Relaxed structures from a DFT study of these cases:
- a Si dangling bond (backed by three Si) with N in place of the Si near the interface of nitrided SiO2 on Si(001)
- a Si dangling bond (backed by three Si) near the interface of nitrided SiO2 on Si(001)

They can include metastable forms and reference structures, such as a clean host or a free molecule. Learned potentials proposed many of the starting structures, and made any amorphous part.

A periodic cell (H4N10O79Si168, charge -2), relaxed in r2SCAN:
261
Lattice="12.1738 0 0 0 12.1738 0 0.1774 0.0424 29.7856" pbc="T T T"
O 0.75 5.759 0.129
O 4.863 9.836 0.149
O 7.216 2.582 0.292
Si 10.695 11.707 0.344
Si 1.615 0.28 0.379
Si 8.765 3.036 0.572
O 1.283 3.384 0.632
Si 4.033 5.362 0.562
Si 10.762 7.863 0.603
Si 6.362 10.347 0.612
Si 5.786 1.907 0.678
Si 8.489 6.984 0.743
Si 3.42 9.271 0.727
Si 0.068 6.324 1.566
Si 9.79 1.243 1.744
Si 1.412 2.193 1.758
Si 10.941 9.856 1.811
Si 4.86 3.652 1.92
Si 8.616 4.951 1.894
Si 3.757 7.277 1.874
Si 7.346 8.631 1.918
Si 6.109 0.021 2.001
Si 2.423 10.925 1.976
Si 11.647 1.823 3.11
Si 10.563 5.434 3.099
Si 1.838 6.735 3.124
Si 8.028 0.598 3.228
Si 6.747 4.308 3.214
Si 0.596 10.284 3.249
Si 3.079 2.955 3.258
Si 5.555 7.9 3.252
Si 9.171 9.261 3.256
Si 4.249 11.623 3.309
Si 0.037 0.006 4.539
Si 7.385 2.456 4.547
Si 11.054 3.636 4.531
Si 2.44 4.869 4.492
Si 9.86 7.305 4.463
Si 6.151 6.091 4.618
Si 1.256 8.485 4.59
Si 4.903 9.739 4.582
Si 3.704 1.23 4.695
Si 8.582 11.006 4.673
Si 9.214 3.066 5.907
Si 0.668 4.259 5.92
Si 4.277 5.465 5.898
Si 8.029 6.705 5.891
Si 11.609 7.894 5.931
Si 3.09 9.108 5.941
Si 1.842 0.6 5.962
Si 5.578 1.843 5.963
Si 6.731 10.353 5.956
Si 10.431 11.588 5.981
Si 9.812 1.252 7.3
Si 1.271 2.451 7.303
Si 4.927 3.673 7.296
Si 8.612 4.889 7.278
Si 0.056 6.083 7.291
Si 3.699 7.276 7.294
Si 7.376 8.508 7.279
Si 11.024 9.719 7.302
Si 2.479 10.936 7.297
Si 6.152 12.175 7.314
Si 6.769 4.286 8.639
Si 5.542 7.879 8.641
Si 4.312 11.556 8.649
Si 7.995 0.602 8.651
Si 11.627 1.853 8.672
Si 3.104 3.05 8.665
Si 10.425 5.491 8.666
Si 1.88 6.68 8.671
Si 9.191 9.101 8.663
Si 0.679 10.315 8.67
Si 3.705 1.211 10.001
Si 7.389 2.443 9.982
Si 11.059 3.693 10.032
Si 2.521 4.878 10.049
Si 6.16 6.087 10.048
Si 4.909 9.703 9.991
Si 8.595 10.938 10.005
Si 0.081 12.168 9.989
Si 9.787 7.283 10.071
Si 1.272 8.492 10.052
Si 5.549 1.831 11.316
Si 9.218 3.076 11.336
Si 6.749 10.301 11.324
Si 10.445 11.539 11.337
Si 1.889 0.592 11.374
Si 0.719 4.245 11.421
Si 4.34 5.507 11.432
Si 11.616 7.902 11.427
Si 3.101 9.109 11.404
Si 7.967 6.639 11.461
Si 9.917 1.256 12.605
Si 6.12 12.14 12.62
Si 4.997 3.647 12.718
Si 1.415 2.415 12.774
Si 8.565 4.765 12.842
Si 12.222 6.06 12.77
Si 3.726 7.335 12.837
Si 7.345 8.515 12.755
Si 11.02 9.755 12.771
Si 2.436 10.935 12.754
Si 8.03 0.645 13.783
Si 11.722 1.787 14.044
Si 4.284 11.558 14.022
Si 3.314 2.936 14.149
Si 1.845 6.691 14.15
Si 9.167 9.161 14.097
Si 10.425 5.372 14.154
Si 5.576 7.951 14.219
Si 0.639 10.351 14.202
Si 6.739 4.08 14.25
Si 8.581 11.151 15.263
Si 2.551 4.802 15.374
Si 9.776 7.261 15.381
Si 4.181 1.152 15.546
Si 7.224 2.042 15.458
Si 11.031 3.502 15.495
Si 6.158 5.998 15.518
Si 4.96 9.903 15.53
Si 0.152 0.066 15.554
Si 1.196 8.498 15.585
N 5.945 0.952 16.181
Si 6.584 11.448 16.515
Si 9.281 2.358 16.647
Si 10.174 0.025 16.655
Si 0.906 3.826 16.713
Si 4.159 5.831 16.737
Si 7.896 7.016 16.721
Si 2.096 0.938 16.753
Si 3.187 8.904 16.798
Si 11.369 8.094 16.856
O 7.234 8.562 16.938
H 10.799 9.47 16.906
O 3.726 7.378 17.058
O 1.524 2.403 17.283
O 0.728 4.848 17.982
O 9.05 3.256 18.064
O 2.381 12.182 18.088
O 4.219 5.186 18.247
N 7.134 10.979 18.216
N 9.95 11.383 18.215
Si 7.021 9.255 18.402
N 2.984 9.501 18.448
O 0.408 10.528 18.376
Si 1.948 10.815 18.832
Si 8.367 6.831 19.028
O 5.571 8.86 18.973
Si 8.447 11.758 19.019
Si 11.173 7.522 19.203
Si 11.18 10.628 19.181
O 8.181 1.183 19.281
O 8.126 8.456 19.33
Si 8.382 2.785 19.461
Si 0.827 5.268 19.532
Si 4.089 8.793 19.586
Si 3.806 5.639 19.748
O 7.096 6.05 19.655
N 9.906 6.297 19.684
O 0.412 6.839 19.68
O 6.918 3.435 19.787
O 3.771 7.245 19.956
N 10.952 9.069 20.027
O 2.325 5.063 20.109
O 11.854 4.429 20.316
O 1.925 11.009 20.442
O 11.304 11.746 20.376
Si 6.537 4.827 20.538
O 8.702 11.214 20.542
Si 10.329 4.883 20.702
O 4.935 4.962 20.704
N 9.37 3.37 20.779
O 4.064 9.666 20.965
Si 10.024 11.716 21.372
Si 2.909 10.577 21.645
Si 10.701 9.064 21.752
O 9.78 0.941 22.049
O 7.328 4.988 21.953
O 9.407 8.212 22.22
Si 9.277 2.446 22.275
O 10.45 5.393 22.265
O 3.446 11.95 22.312
O 10.403 10.538 22.39
O 12.01 8.536 22.557
O 2.186 9.685 22.775
O 7.82 2.267 23.016
O 5.828 0.524 23.067
O 10.354 3.038 23.314
Si 7.045 5.645 23.399
Si 10.963 4.513 23.531
O 5.446 5.55 23.484
Si 4.295 0.324 23.557
O 0.399 4.461 23.614
O 7.45 7.206 23.56
Si 0.926 9.126 23.598
Si 8.751 8.175 23.711
Si 6.975 1.244 23.968
O 2.886 5.237 23.991
O 3.837 1.774 24.155
O 8.384 9.653 24.301
O 7.91 0.083 24.545
O 7.777 4.767 24.549
O 0.365 10.313 24.53
Si 4.356 5.436 24.637
H 9.698 7.554 24.63
O 1.358 7.915 24.576
Si 1.561 4.647 24.713
O 4.171 11.397 24.739
O 10.356 5.033 24.932
Si 8.726 11.007 25.141
O 10.28 11.468 25.068
O 6.174 1.965 25.222
Si 4.616 2.461 25.436
O 1.867 3.298 25.543
O 4.648 4.085 25.484
O 4.48 6.795 25.504
Si 8.959 4.627 25.657
Si 11.649 10.921 25.721
O 1.113 5.663 25.864
O 5.353 9.386 25.901
Si 0.864 7.23 25.957
Si 4.359 10.657 26.149
O 11.465 7.396 26.242
O 9.04 3.128 26.26
Si 5.238 7.858 26.471
O 0.342 12.036 26.495
O 2.973 10.016 26.711
O 8.361 10.773 26.695
O 6.708 7.332 26.805
O 11.234 9.85 26.847
N 3.764 2.045 26.894
O 8.688 5.637 26.866
Si 2.277 2.931 27.074
O 1.661 7.818 27.217
O 9.181 8.187 27.235
O 4.855 11.754 27.248
Si 10.78 8.389 27.315
O 10.788 1.477 27.464
Si 8.12 6.998 27.499
Si 9.386 2.253 27.596
O 1.139 2.012 27.715
Si 2.843 8.754 27.736
Si 12.232 0.831 27.77
H 7.259 1.342 27.849
O 4.262 7.953 27.762
N 8.224 1.036 27.86
O 2.328 4.238 28.049
Si 4.204 0.849 28.053
Si 8.443 11.536 28.126
O 9.537 3.299 28.839
O 11.315 8.107 28.794
O 9.872 11.317 28.882
O 2.938 0.408 28.96
O 5.342 1.486 29.009
O 7.3 10.824 29.02
O 7.918 6.794 29.07
H 5.105 5.59 29.172
O 2.549 9.198 29.243
N 0.208 0.099 29.345
Si 2.089 4.685 29.616

A periodic cell (H4N10O79Si168, charge -1, net moment 1 μB), relaxed in r2SCAN:
261
Lattice="12.1738 0 0 0 12.1738 0 0.1774 0.0424 29.7856" pbc="T T T"
O 0.747 5.757 0.134
O 4.864 9.832 0.16
O 7.217 2.579 0.308
Si 10.694 11.707 0.339
Si 1.614 0.279 0.377
Si 8.766 3.036 0.568
O 1.285 3.392 0.644
Si 4.034 5.364 0.56
Si 10.764 7.868 0.602
Si 6.362 10.349 0.61
Si 5.783 1.904 0.676
Si 8.486 6.983 0.739
Si 3.417 9.267 0.723
Si 0.073 6.327 1.565
Si 9.793 1.244 1.743
Si 1.412 2.194 1.758
Si 10.943 9.861 1.815
Si 4.858 3.65 1.916
Si 8.614 4.951 1.895
Si 3.758 7.277 1.877
Si 7.35 8.632 1.913
Si 6.108 0.02 2.004
Si 2.423 10.923 1.973
Si 11.646 1.821 3.112
Si 10.564 5.426 3.099
Si 1.842 6.737 3.128
Si 8.029 0.597 3.227
Si 6.744 4.307 3.211
Si 3.081 2.952 3.261
Si 5.559 7.9 3.25
Si 9.17 9.267 3.256
Si 0.6 10.284 3.252
Si 4.248 11.622 3.309
Si 7.385 2.456 4.546
Si 11.06 3.633 4.533
Si 2.437 4.866 4.495
Si 9.864 7.309 4.46
Si 0.04 12.178 4.544
Si 6.154 6.089 4.613
Si 1.26 8.487 4.594
Si 4.906 9.739 4.581
Si 3.707 1.227 4.697
Si 8.585 11.008 4.673
Si 9.215 3.061 5.905
Si 0.669 4.258 5.925
Si 4.278 5.465 5.894
Si 8.035 6.7 5.885
Si 11.613 7.895 5.931
Si 3.096 9.108 5.941
Si 1.845 0.6 5.965
Si 5.581 1.84 5.962
Si 6.734 10.353 5.955
Si 10.436 11.586 5.98
Si 9.816 1.249 7.3
Si 1.272 2.45 7.306
Si 4.929 3.671 7.293
Si 8.617 4.887 7.281
Si 0.058 6.083 7.293
Si 3.702 7.274 7.294
Si 7.385 8.506 7.274
Si 11.029 9.721 7.306
Si 2.484 10.935 7.296
Si 6.154 12.174 7.317
Si 6.769 4.286 8.639
Si 5.55 7.877 8.636
Si 4.314 11.555 8.65
Si 7.998 0.601 8.65
Si 11.629 1.851 8.673
Si 3.106 3.049 8.663
Si 10.429 5.488 8.671
Si 1.883 6.68 8.67
Si 9.195 9.102 8.664
Si 0.685 10.313 8.671
Si 3.707 1.21 10
Si 7.391 2.442 9.979
Si 11.065 3.689 10.035
Si 2.523 4.877 10.049
Si 6.164 6.086 10.048
Si 4.913 9.703 9.988
Si 8.598 10.937 10.004
Si 0.083 12.167 9.988
Si 9.788 7.283 10.068
Si 1.274 8.49 10.053
Si 5.551 1.83 11.312
Si 9.22 3.076 11.336
Si 6.75 10.3 11.322
Si 10.449 11.537 11.336
Si 1.891 0.591 11.373
Si 0.726 4.243 11.427
Si 4.342 5.507 11.431
Si 11.616 7.9 11.427
Si 3.105 9.106 11.403
Si 7.971 6.641 11.461
Si 9.917 1.252 12.603
Si 6.119 12.139 12.616
Si 5.001 3.644 12.713
Si 2.435 10.931 12.749
Si 1.417 2.409 12.781
Si 8.566 4.768 12.841
Si 12.224 6.059 12.772
Si 3.727 7.334 12.838
Si 7.346 8.516 12.756
Si 11.017 9.754 12.773
Si 8.027 0.643 13.779
Si 11.718 1.786 14.044
Si 4.288 11.551 14.014
Si 3.321 2.938 14.149
Si 1.846 6.693 14.15
Si 9.165 9.161 14.099
Si 6.738 4.085 14.246
Si 10.426 5.375 14.155
Si 5.578 7.95 14.217
Si 0.637 10.347 14.199
Si 8.582 11.152 15.259
Si 2.55 4.801 15.371
Si 9.776 7.263 15.383
Si 4.181 1.142 15.54
Si 7.219 2.043 15.453
Si 11.027 3.502 15.495
Si 6.158 5.999 15.52
Si 4.961 9.901 15.529
Si 0.15 0.064 15.551
Si 1.194 8.499 15.587
N 5.94 0.95 16.171
Si 6.581 11.446 16.515
Si 9.279 2.358 16.65
Si 0.902 3.83 16.713
Si 4.157 5.827 16.74
Si 7.894 7.019 16.724
Si 10.177 12.195 16.656
Si 2.094 0.935 16.756
Si 3.186 8.904 16.8
Si 11.369 8.095 16.859
O 7.232 8.565 16.931
H 10.803 9.473 16.893
O 3.723 7.376 17.043
O 1.52 2.403 17.272
O 0.733 4.854 17.977
O 9.049 3.258 18.061
O 2.379 12.18 18.086
O 4.214 5.183 18.246
N 7.132 10.981 18.21
N 9.947 11.381 18.212
Si 7.018 9.257 18.399
N 2.982 9.499 18.446
O 0.405 10.53 18.374
Si 1.944 10.813 18.834
Si 8.364 6.832 19.032
O 5.566 8.862 18.965
Si 8.444 11.76 19.018
Si 11.171 7.524 19.209
Si 11.178 10.629 19.184
O 8.179 1.185 19.269
O 8.123 8.458 19.325
Si 8.38 2.787 19.46
Si 0.826 5.269 19.532
Si 4.088 8.793 19.588
O 7.092 6.05 19.651
N 9.904 6.3 19.683
O 0.411 6.84 19.678
O 6.916 3.437 19.783
Si 3.804 5.638 19.75
O 3.77 7.245 19.949
N 10.95 9.07 20.03
O 2.322 5.063 20.109
O 11.849 4.427 20.305
O 1.924 11.008 20.442
O 11.298 11.75 20.374
Si 6.535 4.827 20.539
O 8.699 11.216 20.539
Si 10.328 4.882 20.701
O 4.933 4.962 20.703
N 9.367 3.371 20.777
O 4.062 9.666 20.965
Si 10.019 11.719 21.372
Si 2.908 10.578 21.647
Si 10.698 9.065 21.758
O 9.772 0.944 22.046
O 7.328 4.992 21.951
O 9.403 8.213 22.222
Si 9.271 2.449 22.276
O 10.454 5.394 22.261
O 3.445 11.95 22.312
O 10.399 10.541 22.39
O 12.006 8.537 22.562
O 2.183 9.687 22.776
O 7.813 2.27 23.015
O 5.827 0.52 23.075
O 10.347 3.04 23.315
Si 7.042 5.647 23.398
Si 10.964 4.513 23.529
O 5.444 5.542 23.485
Si 4.292 0.324 23.558
O 0.4 4.453 23.609
O 7.441 7.21 23.558
Si 0.927 9.124 23.601
Si 8.742 8.178 23.711
Si 6.973 1.246 23.97
O 2.884 5.237 23.997
O 3.836 1.776 24.157
O 8.377 9.657 24.299
O 7.915 0.091 24.55
O 7.779 4.773 24.549
O 0.366 10.304 24.542
Si 4.354 5.435 24.64
H 9.685 7.557 24.636
O 1.364 7.91 24.575
Si 1.557 4.644 24.712
O 4.159 11.4 24.744
O 10.36 5.038 24.929
Si 8.724 11.008 25.14
O 10.28 11.461 25.075
O 6.173 1.966 25.227
Si 4.615 2.462 25.436
O 1.863 3.296 25.546
O 4.643 4.085 25.492
O 4.484 6.795 25.505
Si 8.963 4.632 25.653
Si 11.651 10.92 25.728
O 1.099 5.658 25.862
O 5.35 9.387 25.901
Si 0.864 7.227 25.954
Si 4.353 10.656 26.149
O 11.466 7.407 26.24
O 9.044 3.133 26.259
Si 5.24 7.859 26.47
O 0.343 12.042 26.496
O 2.968 10.013 26.715
O 8.355 10.773 26.696
O 6.712 7.34 26.806
N 3.763 2.044 26.897
O 8.695 5.642 26.865
O 11.241 9.86 26.869
Si 2.276 2.93 27.074
O 1.665 7.805 27.218
O 9.185 8.193 27.25
Si 10.785 8.394 27.319
O 4.851 11.75 27.252
O 10.789 1.48 27.477
Si 8.124 7.001 27.496
Si 9.386 2.258 27.592
O 1.143 2.014 27.729
Si 2.844 8.747 27.733
Si 12.234 0.835 27.769
H 7.259 1.34 27.811
O 4.266 7.953 27.764
N 8.225 1.041 27.86
Si 4.203 0.848 28.051
O 2.327 4.239 28.052
Si 8.439 11.54 28.122
O 9.533 3.304 28.84
O 11.322 8.1 28.799
O 9.864 11.317 28.889
O 2.94 0.408 28.968
O 5.34 1.483 29.012
O 7.296 10.833 29.022
O 7.919 6.789 29.069
H 5.114 5.598 29.178
O 2.547 9.189 29.244
N 0.208 0.097 29.348
Si 2.09 4.685 29.614

A periodic cell (H4N10O79Si168), relaxed in r2SCAN:
261
Lattice="12.1738 0 0 0 12.1738 0 0.1774 0.0424 29.7856" pbc="T T T"
O 0.75 5.768 0.136
O 4.862 9.847 0.165
O 7.218 2.59 0.303
Si 10.695 11.723 0.335
Si 1.611 0.29 0.37
Si 8.767 3.049 0.552
O 1.296 3.406 0.638
Si 4.038 5.382 0.553
Si 10.771 7.878 0.599
Si 6.36 10.365 0.608
Si 5.785 1.914 0.668
Si 8.492 6.991 0.727
Si 3.416 9.277 0.721
Si 0.079 6.339 1.564
Si 9.795 1.262 1.734
Si 1.415 2.209 1.75
Si 10.945 9.875 1.808
Si 4.859 3.664 1.905
Si 8.618 4.962 1.886
Si 3.76 7.291 1.876
Si 7.351 8.643 1.899
Si 6.107 0.036 2.002
Si 2.42 10.935 1.966
Si 11.647 1.844 3.103
Si 10.564 5.439 3.094
Si 1.844 6.756 3.127
Si 8.031 0.618 3.218
Si 6.745 4.323 3.199
Si 5.561 7.919 3.243
Si 9.168 9.285 3.245
Si 0.597 10.303 3.247
Si 3.083 2.97 3.253
Si 4.243 11.642 3.299
Si 9.862 7.329 4.447
Si 0.039 0.027 4.532
Si 7.384 2.476 4.537
Si 11.062 3.65 4.528
Si 2.436 4.883 4.488
Si 6.156 6.106 4.6
Si 1.257 8.508 4.59
Si 4.903 9.763 4.57
Si 3.705 1.246 4.691
Si 8.584 11.03 4.66
Si 9.214 3.08 5.895
Si 0.669 4.28 5.918
Si 4.279 5.486 5.88
Si 8.033 6.723 5.872
Si 11.607 7.918 5.923
Si 3.093 9.139 5.931
Si 6.729 10.384 5.941
Si 1.841 0.622 5.956
Si 5.579 1.862 5.952
Si 10.434 11.615 5.964
Si 6.148 0.027 7.312
Si 9.812 1.271 7.295
Si 1.268 2.47 7.298
Si 4.923 3.691 7.282
Si 8.608 4.909 7.267
Si 0.052 6.103 7.285
Si 3.703 7.302 7.271
Si 7.383 8.538 7.254
Si 11.029 9.755 7.289
Si 2.479 10.963 7.294
Si 7.989 0.634 8.645
Si 6.761 4.311 8.626
Si 1.884 6.712 8.645
Si 5.545 7.917 8.612
Si 9.192 9.15 8.637
Si 4.307 11.591 8.65
Si 11.627 1.873 8.666
Si 3.1 3.069 8.653
Si 10.415 5.509 8.657
Si 0.675 10.345 8.665
Si 0.074 0.022 9.992
Si 3.699 1.241 10.009
Si 7.372 2.471 9.978
Si 11.033 3.701 10.025
Si 2.506 4.905 10.021
Si 6.158 6.126 10.014
Si 9.797 7.334 10.022
Si 1.286 8.521 10.032
Si 4.91 9.737 9.98
Si 8.591 10.971 9.997
Si 5.54 1.87 11.328
Si 9.196 3.084 11.346
Si 6.74 10.347 11.316
Si 10.429 11.583 11.34
Si 1.882 0.617 11.382
Si 0.691 4.289 11.391
Si 4.331 5.541 11.387
Si 7.982 6.705 11.398
Si 11.629 7.921 11.387
Si 3.099 9.157 11.402
Si 6.097 12.169 12.632
Si 9.829 1.25 12.662
Si 1.325 2.457 12.732
Si 4.984 3.709 12.7
Si 7.353 8.553 12.724
Si 11.066 9.781 12.721
Si 8.579 4.862 12.765
Si 12.217 6.096 12.767
Si 3.703 7.355 12.797
Si 2.466 10.974 12.785
Si 7.926 0.671 13.896
Si 11.657 1.826 14.045
Si 3.204 3.045 14.045
Si 9.229 9.158 14.018
Si 10.412 5.399 14.139
Si 1.834 6.745 14.144
Si 4.303 11.653 14.085
Si 6.781 4.226 14.153
Si 5.558 7.973 14.154
Si 0.639 10.39 14.201
Si 8.724 11.12 15.231
Si 7.068 2.237 15.441
Si 2.498 4.846 15.358
Si 9.809 7.304 15.368
Si 0.143 0.116 15.542
Si 4.101 1.372 15.486
Si 10.958 3.527 15.512
Si 6.144 6.071 15.494
Si 4.93 9.881 15.489
Si 1.198 8.545 15.589
N 5.625 1.711 16.112
Si 6.995 10.385 16.581
Si 10.202 0.061 16.703
Si 9.172 2.39 16.66
Si 0.847 3.864 16.708
Si 4.147 5.821 16.73
Si 7.93 7.017 16.701
Si 2.074 0.998 16.758
Si 3.196 8.897 16.817
Si 11.399 8.077 16.885
H 10.801 9.44 16.964
O 3.723 7.371 17.06
O 7.292 8.645 17.101
O 1.441 2.439 17.292
O 0.702 4.902 17.961
O 2.38 12.188 18.048
O 8.953 3.223 18.113
O 4.212 5.172 18.23
N 9.989 11.362 18.231
N 7.23 10.742 18.338
O 0.439 10.5 18.387
N 3.027 9.507 18.459
Si 7.042 9.094 18.745
Si 1.977 10.831 18.828
Si 8.408 6.638 19.009
O 5.564 8.679 19.132
Si 8.493 11.673 19.063
Si 11.198 7.454 19.232
Si 11.216 10.582 19.204
O 8.176 1.08 19.284
Si 8.337 2.683 19.514
Si 0.826 5.202 19.542
O 7.154 5.745 19.467
O 8.123 8.202 19.525
N 9.949 6.174 19.641
Si 4.028 8.728 19.647
Si 3.783 5.583 19.741
O 0.417 6.771 19.752
O 6.859 3.235 19.938
O 3.65 7.187 19.965
N 10.966 9.011 20.04
O 2.325 4.951 20.087
O 11.87 4.307 20.283
O 1.961 11.039 20.431
O 11.334 11.695 20.401
Si 6.528 4.708 20.538
O 8.754 11.127 20.578
Si 10.354 4.768 20.686
O 4.939 4.947 20.685
N 9.368 3.285 20.79
O 4.03 9.619 21.003
Si 10.067 11.659 21.415
Si 2.907 10.594 21.661
Si 10.736 9.006 21.783
O 7.335 5.031 21.911
O 9.777 0.878 22.082
O 10.482 5.325 22.226
O 9.436 8.168 22.249
Si 9.294 2.392 22.307
O 3.474 11.96 22.304
O 10.46 10.483 22.424
O 12.047 8.477 22.576
O 2.16 9.73 22.788
O 7.837 2.252 23.045
O 5.842 0.514 23.09
O 10.389 2.991 23.319
Si 7.043 5.652 23.376
Si 10.991 4.474 23.516
O 5.448 5.521 23.468
O 7.424 7.22 23.54
Si 4.303 0.331 23.565
O 0.426 4.431 23.593
Si 0.94 9.108 23.622
Si 8.741 8.159 23.727
Si 6.983 1.234 23.995
O 2.895 5.244 24.004
O 3.852 1.785 24.157
O 8.392 9.647 24.299
O 7.797 4.779 24.515
O 7.919 0.075 24.569
Si 4.37 5.434 24.638
O 1.422 7.906 24.587
O 0.352 10.265 24.569
Si 1.568 4.639 24.708
H 9.652 7.519 24.669
O 4.146 11.405 24.744
O 10.375 5.024 24.901
O 10.284 11.45 25.088
O 6.182 1.961 25.245
Si 8.73 10.993 25.154
Si 4.625 2.466 25.443
O 1.877 3.295 25.544
O 4.66 4.089 25.495
O 4.516 6.797 25.495
Si 8.974 4.636 25.627
Si 11.656 10.918 25.747
O 1.079 5.649 25.85
O 5.356 9.396 25.89
Si 0.887 7.223 25.954
Si 4.35 10.656 26.146
O 9.046 3.138 26.241
O 11.492 7.447 26.221
Si 5.26 7.868 26.461
O 0.353 12.056 26.488
O 2.97 10.001 26.711
O 8.358 10.759 26.707
O 8.712 5.653 26.834
O 6.737 7.361 26.797
N 3.768 2.049 26.9
O 11.254 9.884 26.916
Si 2.283 2.938 27.074
O 1.693 7.772 27.228
O 9.21 8.197 27.255
Si 10.808 8.403 27.324
O 4.846 11.749 27.252
O 10.791 1.489 27.469
Si 8.145 7.005 27.483
Si 9.388 2.266 27.575
O 1.146 2.027 27.733
Si 2.86 8.736 27.731
Si 12.238 0.847 27.761
N 8.226 1.048 27.841
H 7.26 1.345 27.776
O 4.291 7.957 27.76
Si 4.204 0.85 28.05
O 2.333 4.252 28.046
Si 8.437 11.55 28.12
O 9.531 3.314 28.823
O 11.346 8.081 28.799
O 9.857 11.333 28.897
O 2.94 0.416 28.969
O 5.343 1.481 29.01
O 7.288 10.855 29.023
O 7.939 6.778 29.055
H 5.123 5.624 29.178
O 2.555 9.184 29.239
N 0.208 0.11 29.343
Si 2.095 4.701 29.606
